Relaxed structures from a DFT study of O2 adsorbed on Ru(0001) precovered with 1.3 PhEt per nm²

They can include metastable forms and reference structures, such as a clean host or a free molecule. Learned potentials proposed many of the starting structures, and made any amorphous part.

A slab (C16H20O2Ru100), relaxed in rev-vdW-DF2 with the first 50 atoms held:
138
Lattice="13.5531 0 0 -6.7765 11.7373 0 0 0 25" pbc="T T F"
Ru 0 1.565 6
Ru 2.711 1.565 6
Ru 5.421 1.565 6
Ru 8.132 1.565 6
Ru 10.842 1.565 6
Ru -1.355 3.912 6
Ru 1.355 3.912 6
Ru 4.066 3.912 6
Ru 6.777 3.912 6
Ru 9.487 3.912 6
Ru -2.711 6.26 6
Ru 0 6.26 6
Ru 2.711 6.26 6
Ru 5.421 6.26 6
Ru 8.132 6.26 6
Ru -4.066 8.607 6
Ru -1.355 8.607 6
Ru 1.355 8.607 6
Ru 4.066 8.607 6
Ru 6.776 8.607 6
Ru -5.421 10.955 6
Ru -2.711 10.955 6
Ru 0 10.955 6
Ru 2.711 10.955 6
Ru 5.421 10.955 6
Ru 1.355 0.782 8.138
Ru 4.066 0.782 8.138
Ru 6.777 0.782 8.138
Ru 9.487 0.782 8.138
Ru 12.198 0.782 8.138
Ru 0 3.13 8.138
Ru 2.711 3.13 8.138
Ru 5.421 3.13 8.138
Ru 8.132 3.13 8.138
Ru 10.843 3.13 8.138
Ru -1.355 5.477 8.138
Ru 1.355 5.477 8.138
Ru 4.066 5.477 8.138
Ru 6.777 5.477 8.138
Ru 9.487 5.477 8.138
Ru -2.711 7.825 8.138
Ru 0 7.825 8.138
Ru 2.711 7.825 8.138
Ru 5.421 7.825 8.138
Ru 8.132 7.825 8.138
Ru -4.066 10.172 8.138
Ru -1.355 10.172 8.138
Ru 1.355 10.172 8.138
Ru 4.066 10.172 8.138
Ru 6.777 10.172 8.138
Ru 0.001 10.957 10.246
Ru -0.006 1.563 10.265
Ru 2.708 1.566 10.282
Ru 5.421 1.563 10.273
Ru 8.136 1.557 10.277
Ru 10.843 1.563 10.262
Ru -1.349 3.915 10.276
Ru 1.355 3.914 10.27
Ru 4.066 3.913 10.277
Ru 6.776 3.91 10.269
Ru 9.487 3.911 10.281
Ru -2.712 6.277 10.276
Ru -0.001 6.259 10.267
Ru 2.721 6.252 10.27
Ru 5.419 6.255 10.271
Ru 8.131 6.268 10.267
Ru -4.054 8.598 10.263
Ru -1.366 8.588 10.274
Ru 1.356 8.601 10.284
Ru 4.067 8.601 10.267
Ru 6.767 8.61 10.251
Ru -5.418 10.949 10.276
Ru -2.708 10.953 10.284
Ru 2.709 10.958 10.282
Ru 5.422 10.952 10.271
Ru 1.375 0.811 12.326
Ru 4.024 0.819 12.344
Ru 9.544 0.817 12.344
Ru 12.183 0.837 12.316
Ru 0.055 3.108 12.338
Ru 2.709 3.131 12.34
Ru 8.097 3.143 12.322
Ru 5.412 3.158 12.322
Ru 6.793 5.429 12.324
Ru 1.35 5.478 12.331
Ru 4.033 5.459 12.334
Ru 0.032 7.769 12.332
Ru 2.704 7.778 12.323
Ru 8.127 7.808 12.344
Ru -4.069 10.199 12.333
Ru 4.081 10.184 12.333
Ru 6.772 0.826 12.41
Ru 10.838 3.142 12.412
Ru -1.353 5.42 12.403
Ru 9.511 5.406 12.384
Ru 5.413 7.793 12.409
Ru -1.369 10.168 12.354
Ru 1.39 10.156 12.36
Ru 6.763 10.222 12.393
Ru -2.711 7.853 12.554
O 10.852 4.676 13.739
O -2.64 7.69 14.287
C 5.612 0.07 14.449
C 8.027 9.324 14.429
C 5.585 9.7 14.45
C 1.296 11.712 14.429
C 7.84 7.892 14.49
C -0.015 9.608 14.459
C 6.918 10.235 14.54
C 1.264 10.268 14.507
C -1.239 10.362 14.497
C 6.868 0.775 14.553
C 6.482 7.373 14.588
C 5.37 8.265 14.562
H 9.017 0.471 14.707
H 4.707 0.627 14.74
H 6.941 5.252 14.683
H -0.068 8.548 14.745
H -4.525 9.707 14.683
H 4.757 10.363 14.742
H 8.657 7.299 14.91
H 2.118 9.739 14.938
H -2.122 9.881 14.921
H -6.469 11.245 14.92
H 7.817 2.661 14.96
H 4.417 7.918 14.972
H 6.046 2.693 15.052
H 5.258 5.673 15.072
C 6.301 6.005 15.203
C 6.935 2.083 15.306
C 6.677 6.009 16.693
C 7.017 1.859 16.822
H 7.743 6.228 16.84
H 7.903 1.262 17.084
H 6.463 5.029 17.143
H 6.127 1.324 17.188
H 6.091 6.768 17.235
H 7.086 2.816 17.359

A slab (C16H20O2Ru100), relaxed in rev-vdW-DF2 with the first 50 atoms held:
138
Lattice="13.5531 0 0 -6.7765 11.7373 0 0 0 25" pbc="T T F"
Ru 0 1.565 6
Ru 2.711 1.565 6
Ru 5.421 1.565 6
Ru 8.132 1.565 6
Ru 10.842 1.565 6
Ru -1.355 3.912 6
Ru 1.355 3.912 6
Ru 4.066 3.912 6
Ru 6.777 3.912 6
Ru 9.487 3.912 6
Ru -2.711 6.26 6
Ru 0 6.26 6
Ru 2.711 6.26 6
Ru 5.421 6.26 6
Ru 8.132 6.26 6
Ru -4.066 8.607 6
Ru -1.355 8.607 6
Ru 1.355 8.607 6
Ru 4.066 8.607 6
Ru 6.776 8.607 6
Ru -5.421 10.955 6
Ru -2.711 10.955 6
Ru 0 10.955 6
Ru 2.711 10.955 6
Ru 5.421 10.955 6
Ru 1.355 0.782 8.138
Ru 4.066 0.782 8.138
Ru 6.777 0.782 8.138
Ru 9.487 0.782 8.138
Ru 12.198 0.782 8.138
Ru 0 3.13 8.138
Ru 2.711 3.13 8.138
Ru 5.421 3.13 8.138
Ru 8.132 3.13 8.138
Ru 10.843 3.13 8.138
Ru -1.355 5.477 8.138
Ru 1.355 5.477 8.138
Ru 4.066 5.477 8.138
Ru 6.777 5.477 8.138
Ru 9.487 5.477 8.138
Ru -2.711 7.825 8.138
Ru 0 7.825 8.138
Ru 2.711 7.825 8.138
Ru 5.421 7.825 8.138
Ru 8.132 7.825 8.138
Ru -4.066 10.172 8.138
Ru -1.355 10.172 8.138
Ru 1.355 10.172 8.138
Ru 4.066 10.172 8.138
Ru 6.777 10.172 8.138
Ru 6.768 8.608 10.246
Ru 0.001 10.956 10.245
Ru -0.005 1.563 10.266
Ru 2.709 1.567 10.278
Ru 5.421 1.564 10.276
Ru 8.138 1.559 10.278
Ru 10.848 1.56 10.265
Ru -1.347 3.913 10.276
Ru 1.355 3.914 10.271
Ru 4.069 3.916 10.277
Ru 6.776 3.913 10.273
Ru 9.488 3.909 10.277
Ru -2.714 6.277 10.278
Ru 0 6.257 10.267
Ru 2.72 6.251 10.27
Ru 5.42 6.261 10.282
Ru 8.132 6.267 10.271
Ru -4.058 8.598 10.264
Ru -1.367 8.589 10.275
Ru 1.354 8.602 10.283
Ru 4.066 8.605 10.266
Ru -5.416 10.952 10.275
Ru -2.707 10.954 10.283
Ru 2.707 10.958 10.282
Ru 5.421 10.952 10.273
Ru 1.374 0.818 12.324
Ru 4.023 0.821 12.347
Ru 9.548 0.817 12.343
Ru 12.185 0.824 12.321
Ru 0.054 3.107 12.339
Ru 2.71 3.129 12.34
Ru 8.105 3.133 12.32
Ru 5.408 3.153 12.323
Ru 1.354 5.476 12.332
Ru 4.028 5.456 12.335
Ru 0.034 7.77 12.331
Ru 2.697 7.778 12.321
Ru 8.144 7.807 12.348
Ru -4.074 10.201 12.333
Ru 4.067 10.182 12.339
Ru 6.776 0.824 12.407
Ru 10.835 3.139 12.411
Ru -1.353 5.415 12.4
Ru 6.79 5.43 12.356
Ru 9.533 5.404 12.373
Ru 5.393 7.81 12.376
Ru -1.375 10.166 12.353
Ru 1.384 10.156 12.362
Ru 6.786 10.218 12.383
Ru -2.707 7.849 12.531
O 10.854 4.668 13.745
H 6.915 5.07 14.279
O -2.566 7.647 14.262
C 5.546 0.033 14.428
C 5.48 9.408 14.428
C 7.939 9.505 14.414
C 5.525 7.963 14.54
C 8.013 8.056 14.505
C -0.04 9.596 14.457
C 6.684 10.192 14.53
C -1.277 10.327 14.496
C 1.226 10.279 14.511
C 1.232 11.724 14.45
C 6.79 0.762 14.551
C 6.799 7.294 14.595
H 8.941 0.498 14.735
H 4.629 0.577 14.709
H -0.076 8.535 14.74
H 4.535 9.905 14.701
H -4.703 10.065 14.685
H 8.94 7.637 14.899
H -2.156 9.829 14.907
H 2.084 9.763 14.949
H 6.64 11.209 14.924
H 7.709 2.639 15.03
H 5.935 2.68 14.985
H 4.657 7.45 14.963
C 6.845 5.872 15.097
C 6.801 2.068 15.309
H 8.981 5.595 15.504
H 5.876 5.635 15.566
C 8.016 5.56 16.031
H 7.907 4.551 16.449
C 6.752 1.843 16.827
H 8.047 6.277 16.866
H 5.853 1.275 17.108
H 7.632 1.278 17.171
H 6.728 2.799 17.369

A slab (C16H20O2Ru100), relaxed in rev-vdW-DF2 with the first 50 atoms held:
138
Lattice="13.5531 0 0 -6.7765 11.7373 0 0 0 25" pbc="T T F"
Ru 0 1.565 6
Ru 2.711 1.565 6
Ru 5.421 1.565 6
Ru 8.132 1.565 6
Ru 10.842 1.565 6
Ru -1.355 3.912 6
Ru 1.355 3.912 6
Ru 4.066 3.912 6
Ru 6.777 3.912 6
Ru 9.487 3.912 6
Ru -2.711 6.26 6
Ru 0 6.26 6
Ru 2.711 6.26 6
Ru 5.421 6.26 6
Ru 8.132 6.26 6
Ru -4.066 8.607 6
Ru -1.355 8.607 6
Ru 1.355 8.607 6
Ru 4.066 8.607 6
Ru 6.776 8.607 6
Ru -5.421 10.955 6
Ru -2.711 10.955 6
Ru 0 10.955 6
Ru 2.711 10.955 6
Ru 5.421 10.955 6
Ru 1.355 0.782 8.138
Ru 4.066 0.782 8.138
Ru 6.777 0.782 8.138
Ru 9.487 0.782 8.138
Ru 12.198 0.782 8.138
Ru 0 3.13 8.138
Ru 2.711 3.13 8.138
Ru 5.421 3.13 8.138
Ru 8.132 3.13 8.138
Ru 10.843 3.13 8.138
Ru -1.355 5.477 8.138
Ru 1.355 5.477 8.138
Ru 4.066 5.477 8.138
Ru 6.777 5.477 8.138
Ru 9.487 5.477 8.138
Ru -2.711 7.825 8.138
Ru 0 7.825 8.138
Ru 2.711 7.825 8.138
Ru 5.421 7.825 8.138
Ru 8.132 7.825 8.138
Ru -4.066 10.172 8.138
Ru -1.355 10.172 8.138
Ru 1.355 10.172 8.138
Ru 4.066 10.172 8.138
Ru 6.777 10.172 8.138
Ru 5.419 1.567 10.247
Ru 4.067 8.607 10.246
Ru -0.007 1.563 10.262
Ru 2.706 1.564 10.28
Ru 8.128 1.569 10.28
Ru 10.846 1.561 10.268
Ru -1.353 3.907 10.267
Ru 1.355 3.91 10.288
Ru 4.067 3.912 10.29
Ru 6.787 3.909 10.273
Ru 9.491 3.917 10.279
Ru -2.714 6.268 10.275
Ru 0.004 6.27 10.274
Ru 2.721 6.258 10.265
Ru 5.423 6.258 10.271
Ru 8.128 6.261 10.268
Ru -4.061 8.605 10.3
Ru -1.357 8.609 10.252
Ru 1.352 8.597 10.275
Ru 6.768 8.606 10.277
Ru 5.421 10.945 10.273
Ru -5.428 10.954 10.269
Ru -2.696 10.959 10.29
Ru -0.016 10.955 10.291
Ru 2.713 10.958 10.255
Ru 1.306 0.776 12.318
Ru 9.506 0.806 12.317
Ru 12.201 0.835 12.321
Ru 2.719 3.125 12.339
Ru 10.796 3.102 12.338
Ru 8.182 3.152 12.339
Ru 4.052 5.463 12.329
Ru 6.815 5.486 12.328
Ru 9.511 5.493 12.33
Ru 8.178 7.81 12.337
Ru -4.136 10.183 12.329
Ru 1.397 10.194 12.319
Ru 6.806 10.181 12.349
Ru 4.016 0.774 12.428
Ru 6.793 0.754 12.371
Ru -0.003 3.154 12.41
Ru 5.435 3.155 12.38
Ru -1.324 5.393 12.39
Ru 1.307 5.452 12.389
Ru -2.764 7.784 12.408
Ru 0.019 7.825 12.385
Ru 2.67 7.795 12.36
Ru 5.453 7.787 12.43
Ru -1.352 10.173 12.384
Ru 4.064 10.213 12.372
O -1.369 8.561 13.618
O 0.014 4.679 13.766
C 5.36 9.431 14.393
C 5.543 0.085 14.498
C 6.692 0.954 14.525
C 4.026 2.027 14.466
C 6.489 2.384 14.483
C 5.166 2.933 14.515
C 4.254 7.235 14.474
C 2.946 7.87 14.504
C 2.885 9.31 14.473
C 4.084 10.104 14.512
C 4.186 0.599 14.595
H 6.81 5.469 14.606
C 5.483 7.989 14.573
H 1.321 0.742 14.747
H 6.25 10.025 14.67
H 3.057 2.456 14.758
H 7.328 3.024 14.783
H 4.28 6.181 14.781
H 1.939 9.786 14.769
H -3.765 10.528 14.755
H -1.082 10.791 14.838
H 7.627 0.579 14.948
H 2.113 7.317 14.946
H 7.602 7.903 14.898
H 4.051 11.116 14.924
H 5.008 3.918 14.956
C -3.598 11.466 15.335
C 6.68 7.511 15.378
C 6.808 6.011 15.581
C 1.841 0.377 15.658
H 7.761 5.765 16.07
H -5.608 11.385 16.134
H 5.988 5.603 16.191
H 1.95 1.234 16.34
H -3.124 11.135 16.279
H 6.63 7.998 16.372

A slab (C16H20O2Ru100), relaxed in rev-vdW-DF2 with the first 50 atoms held:
138
Lattice="13.5531 0 0 -6.7765 11.7373 0 0 0 25" pbc="T T F"
Ru 0 1.565 6
Ru 2.711 1.565 6
Ru 5.421 1.565 6
Ru 8.132 1.565 6
Ru 10.842 1.565 6
Ru -1.355 3.912 6
Ru 1.355 3.912 6
Ru 4.066 3.912 6
Ru 6.777 3.912 6
Ru 9.487 3.912 6
Ru -2.711 6.26 6
Ru 0 6.26 6
Ru 2.711 6.26 6
Ru 5.421 6.26 6
Ru 8.132 6.26 6
Ru -4.066 8.607 6
Ru -1.355 8.607 6
Ru 1.355 8.607 6
Ru 4.066 8.607 6
Ru 6.776 8.607 6
Ru -5.421 10.955 6
Ru -2.711 10.955 6
Ru 0 10.955 6
Ru 2.711 10.955 6
Ru 5.421 10.955 6
Ru 1.355 0.782 8.138
Ru 4.066 0.782 8.138
Ru 6.777 0.782 8.138
Ru 9.487 0.782 8.138
Ru 12.198 0.782 8.138
Ru 0 3.13 8.138
Ru 2.711 3.13 8.138
Ru 5.421 3.13 8.138
Ru 8.132 3.13 8.138
Ru 10.843 3.13 8.138
Ru -1.355 5.477 8.138
Ru 1.355 5.477 8.138
Ru 4.066 5.477 8.138
Ru 6.777 5.477 8.138
Ru 9.487 5.477 8.138
Ru -2.711 7.825 8.138
Ru 0 7.825 8.138
Ru 2.711 7.825 8.138
Ru 5.421 7.825 8.138
Ru 8.132 7.825 8.138
Ru -4.066 10.172 8.138
Ru -1.355 10.172 8.138
Ru 1.355 10.172 8.138
Ru 4.066 10.172 8.138
Ru 6.777 10.172 8.138
Ru 2.715 6.259 10.248
Ru 0.001 1.565 10.282
Ru 2.713 1.567 10.282
Ru 5.428 1.567 10.267
Ru 8.135 1.565 10.254
Ru 10.844 1.566 10.262
Ru -1.351 3.901 10.262
Ru 1.364 3.921 10.28
Ru 4.061 3.911 10.288
Ru 6.775 3.916 10.259
Ru 9.482 3.906 10.27
Ru -2.724 6.272 10.283
Ru 0.011 6.275 10.28
Ru 5.416 6.268 10.277
Ru 8.123 6.257 10.254
Ru -4.066 8.6 10.281
Ru -1.351 8.6 10.258
Ru 1.352 8.598 10.302
Ru 4.074 8.609 10.277
Ru 6.781 8.61 10.287
Ru -5.426 10.956 10.267
Ru -2.707 10.96 10.271
Ru -0.001 10.955 10.281
Ru 2.717 10.96 10.259
Ru 5.426 10.959 10.268
Ru 1.359 0.785 12.339
Ru 4.045 0.764 12.327
Ru 12.229 0.773 12.327
Ru 0.031 3.079 12.337
Ru 5.434 3.131 12.325
Ru -1.413 5.404 12.345
Ru 6.813 5.504 12.319
Ru 8.158 7.797 12.337
Ru 5.464 7.855 12.346
Ru -4.126 10.2 12.325
Ru 1.401 10.197 12.328
Ru 4.094 10.182 12.32
Ru 6.774 10.171 12.342
Ru 6.743 0.734 12.418
Ru 9.527 0.781 12.388
Ru 2.72 3.083 12.353
Ru 8.096 3.134 12.387
Ru 10.882 3.181 12.377
Ru 1.302 5.482 12.411
Ru 4.099 5.455 12.374
Ru 9.525 5.485 12.402
Ru -2.783 7.831 12.403
Ru 0.001 7.809 12.392
Ru 2.712 7.853 12.379
Ru -1.389 10.214 12.367
O -1.402 8.644 13.598
O -2.703 4.71 13.767
C 2.801 4.723 14.41
C 7.828 0.048 14.454
C 9.192 0.549 14.537
C 9.417 1.958 14.53
C 6.969 2.362 14.46
C 8.307 2.893 14.522
C 3.989 5.54 14.515
C 1.362 6.722 14.521
C 3.837 6.973 14.485
C 2.535 7.58 14.531
C 6.694 0.937 14.564
C 1.469 5.287 14.562
H 2.907 3.656 14.677
H 6.148 3.032 14.757
H 0.367 3.452 14.807
H 4.702 7.585 14.774
H 0.882 10.741 14.759
H 4.575 1.037 14.927
H 10.388 2.33 14.863
H 8.473 3.889 14.942
H 4.899 5.119 14.949
H 0.416 7.156 14.866
H 3.187 11.625 14.938
H 2.439 8.575 14.973
H -0.578 4.921 15.11
H -1.506 11.158 15.098
C 5.459 0.487 15.312
C 0.412 4.466 15.268
C 5.592 0.706 16.825
C 0.699 4.321 16.769
H 1.664 3.823 16.948
H 5.745 1.77 17.063
H 6.448 0.146 17.23
H 4.686 0.367 17.347
H -0.086 3.725 17.256
H 0.731 5.308 17.257

A slab (C16H20O2Ru100), relaxed in rev-vdW-DF2 with the first 50 atoms held:
138
Lattice="13.5531 0 0 -6.7765 11.7373 0 0 0 27.5" pbc="T T F"
Ru 0 1.565 6
Ru 2.711 1.565 6
Ru 5.421 1.565 6
Ru 8.132 1.565 6
Ru 10.842 1.565 6
Ru -1.355 3.912 6
Ru 1.355 3.912 6
Ru 4.066 3.912 6
Ru 6.777 3.912 6
Ru 9.487 3.912 6
Ru -2.711 6.26 6
Ru 0 6.26 6
Ru 2.711 6.26 6
Ru 5.421 6.26 6
Ru 8.132 6.26 6
Ru -4.066 8.607 6
Ru -1.355 8.607 6
Ru 1.355 8.607 6
Ru 4.066 8.607 6
Ru 6.776 8.607 6
Ru -5.421 10.955 6
Ru -2.711 10.955 6
Ru 0 10.955 6
Ru 2.711 10.955 6
Ru 5.421 10.955 6
Ru 1.355 0.782 8.138
Ru 4.066 0.782 8.138
Ru 6.777 0.782 8.138
Ru 9.487 0.782 8.138
Ru 12.198 0.782 8.138
Ru 0 3.13 8.138
Ru 2.711 3.13 8.138
Ru 5.421 3.13 8.138
Ru 8.132 3.13 8.138
Ru 10.843 3.13 8.138
Ru -1.355 5.477 8.138
Ru 1.355 5.477 8.138
Ru 4.066 5.477 8.138
Ru 6.777 5.477 8.138
Ru 9.487 5.477 8.138
Ru -2.711 7.825 8.138
Ru 0 7.825 8.138
Ru 2.711 7.825 8.138
Ru 5.421 7.825 8.138
Ru 8.132 7.825 8.138
Ru -4.066 10.172 8.138
Ru -1.355 10.172 8.138
Ru 1.355 10.172 8.138
Ru 4.066 10.172 8.138
Ru 6.777 10.172 8.138
Ru 0.001 10.956 10.246
Ru -0.006 1.564 10.265
Ru 2.708 1.566 10.281
Ru 5.421 1.562 10.273
Ru 8.136 1.557 10.277
Ru 10.843 1.563 10.262
Ru -1.349 3.915 10.276
Ru 1.355 3.914 10.27
Ru 4.066 3.913 10.277
Ru 6.776 3.91 10.269
Ru 9.487 3.911 10.281
Ru -2.713 6.277 10.276
Ru -0.001 6.259 10.267
Ru 2.721 6.252 10.27
Ru 5.419 6.255 10.27
Ru 8.131 6.269 10.267
Ru -4.054 8.597 10.263
Ru -1.366 8.588 10.274
Ru 1.356 8.601 10.284
Ru 4.067 8.601 10.267
Ru 6.767 8.61 10.251
Ru -5.418 10.949 10.276
Ru -2.708 10.952 10.285
Ru 2.709 10.958 10.282
Ru 5.421 10.951 10.271
Ru 1.375 0.811 12.326
Ru 4.023 0.819 12.345
Ru 9.544 0.818 12.344
Ru 12.182 0.837 12.315
Ru 0.054 3.108 12.338
Ru 2.708 3.131 12.339
Ru 8.097 3.144 12.321
Ru 5.412 3.158 12.322
Ru 6.793 5.429 12.323
Ru 1.35 5.478 12.331
Ru 4.033 5.459 12.334
Ru 0.031 7.769 12.332
Ru 2.703 7.778 12.323
Ru 8.125 7.808 12.344
Ru -4.069 10.199 12.333
Ru 4.08 10.184 12.334
Ru 6.772 0.826 12.41
Ru 10.838 3.142 12.412
Ru -1.353 5.42 12.403
Ru 9.51 5.406 12.384
Ru 5.413 7.791 12.409
Ru -1.37 10.167 12.354
Ru 1.389 10.157 12.36
Ru 6.763 10.222 12.393
Ru -2.712 7.853 12.555
O 10.852 4.676 13.738
O -2.646 7.692 14.288
C 5.604 0.07 14.447
C 8.016 9.322 14.431
C 5.575 9.703 14.448
C 1.287 11.716 14.431
C 7.827 7.891 14.49
C -0.02 9.61 14.459
C 6.909 10.235 14.54
C 1.258 10.272 14.507
C -1.245 10.362 14.498
C 6.859 0.777 14.554
C 6.467 7.374 14.588
C 5.358 8.269 14.561
H 9.008 0.476 14.71
H 4.698 0.626 14.736
H 6.933 5.256 14.7
H -0.072 8.55 14.745
H -4.536 9.704 14.686
H 4.748 10.368 14.74
H 8.642 7.297 14.912
H 2.112 9.744 14.939
H -2.127 9.88 14.921
H -6.477 11.245 14.921
H 6.034 2.696 15.043
H 7.806 2.663 14.967
H 4.404 7.924 14.97
H 5.244 5.672 15.067
C 6.284 6.009 15.208
C 6.92 2.086 15.306
C 6.64 6.024 16.703
C 6.988 1.863 16.823
H 7.702 6.255 16.863
H 7.87 1.264 17.093
H 6.093 1.332 17.182
H 6.431 5.045 17.155
H 6.04 6.779 17.233
H 7.055 2.821 17.359

A slab (C16H20O2Ru100), relaxed in rev-vdW-DF2 with the first 50 atoms held:
138
Lattice="13.5531 0 0 -6.7765 11.7373 0 0 0 27.5" pbc="T T F"
Ru 0 1.565 6
Ru 2.711 1.565 6
Ru 5.421 1.565 6
Ru 8.132 1.565 6
Ru 10.842 1.565 6
Ru -1.355 3.912 6
Ru 1.355 3.912 6
Ru 4.066 3.912 6
Ru 6.777 3.912 6
Ru 9.487 3.912 6
Ru -2.711 6.26 6
Ru 0 6.26 6
Ru 2.711 6.26 6
Ru 5.421 6.26 6
Ru 8.132 6.26 6
Ru -4.066 8.607 6
Ru -1.355 8.607 6
Ru 1.355 8.607 6
Ru 4.066 8.607 6
Ru 6.776 8.607 6
Ru -5.421 10.955 6
Ru -2.711 10.955 6
Ru 0 10.955 6
Ru 2.711 10.955 6
Ru 5.421 10.955 6
Ru 1.355 0.782 8.138
Ru 4.066 0.782 8.138
Ru 6.777 0.782 8.138
Ru 9.487 0.782 8.138
Ru 12.198 0.782 8.138
Ru 0 3.13 8.138
Ru 2.711 3.13 8.138
Ru 5.421 3.13 8.138
Ru 8.132 3.13 8.138
Ru 10.843 3.13 8.138
Ru -1.355 5.477 8.138
Ru 1.355 5.477 8.138
Ru 4.066 5.477 8.138
Ru 6.777 5.477 8.138
Ru 9.487 5.477 8.138
Ru -2.711 7.825 8.138
Ru 0 7.825 8.138
Ru 2.711 7.825 8.138
Ru 5.421 7.825 8.138
Ru 8.132 7.825 8.138
Ru -4.066 10.172 8.138
Ru -1.355 10.172 8.138
Ru 1.355 10.172 8.138
Ru 4.066 10.172 8.138
Ru 6.777 10.172 8.138
Ru 6.768 8.608 10.246
Ru 0.001 10.956 10.245
Ru -0.005 1.563 10.265
Ru 2.709 1.567 10.278
Ru 5.421 1.564 10.276
Ru 8.138 1.559 10.278
Ru 10.848 1.56 10.265
Ru -1.347 3.913 10.275
Ru 1.355 3.914 10.271
Ru 4.069 3.916 10.276
Ru 6.776 3.913 10.273
Ru 9.488 3.909 10.277
Ru -2.714 6.277 10.278
Ru 0 6.257 10.267
Ru 2.72 6.251 10.27
Ru 5.42 6.261 10.282
Ru 8.132 6.267 10.27
Ru -4.058 8.597 10.264
Ru -1.367 8.589 10.275
Ru 1.354 8.602 10.283
Ru 4.066 8.605 10.265
Ru -5.415 10.952 10.275
Ru -2.707 10.954 10.283
Ru 2.708 10.958 10.282
Ru 5.422 10.952 10.272
Ru 1.374 0.818 12.324
Ru 4.023 0.822 12.346
Ru 9.548 0.816 12.343
Ru 12.186 0.824 12.321
Ru 0.054 3.107 12.339
Ru 2.71 3.129 12.34
Ru 8.105 3.132 12.321
Ru 5.408 3.153 12.323
Ru 1.354 5.476 12.331
Ru 4.028 5.456 12.335
Ru 0.034 7.77 12.331
Ru 2.697 7.777 12.32
Ru 8.145 7.807 12.349
Ru -4.074 10.201 12.333
Ru 4.067 10.182 12.339
Ru 6.776 0.824 12.406
Ru 10.835 3.139 12.411
Ru -1.353 5.415 12.4
Ru 6.79 5.43 12.356
Ru 9.533 5.404 12.372
Ru 5.393 7.81 12.376
Ru -1.375 10.165 12.353
Ru 1.385 10.156 12.362
Ru 6.787 10.218 12.383
Ru -2.707 7.849 12.531
O 10.854 4.668 13.745
H 6.905 5.068 14.28
O -2.565 7.648 14.262
C 5.556 0.037 14.431
C 5.479 9.404 14.427
C 7.938 9.507 14.415
C 1.241 11.711 14.447
C 5.527 7.959 14.54
C 8.014 8.059 14.506
C -0.045 9.592 14.456
C 6.681 10.191 14.53
C -1.277 10.332 14.496
C 1.226 10.267 14.51
C 6.804 0.757 14.551
C 6.804 7.294 14.595
H 8.954 0.48 14.732
H 4.643 0.587 14.713
H -0.088 8.531 14.738
H 4.533 9.899 14.701
H -4.707 10.069 14.687
H 8.943 7.641 14.899
H 2.08 9.744 14.947
H -2.16 9.839 14.908
H 6.635 11.209 14.923
H 7.733 2.632 15.019
H 5.959 2.676 15
H 4.661 7.445 14.964
C 6.852 5.872 15.098
C 6.828 2.062 15.31
H 8.992 5.591 15.48
H 5.888 5.639 15.579
C 8.033 5.556 16.017
H 7.927 4.546 16.434
C 6.802 1.835 16.828
H 8.074 6.27 16.854
H 5.906 1.267 17.122
H 7.686 1.267 17.157
H 6.789 2.789 17.373
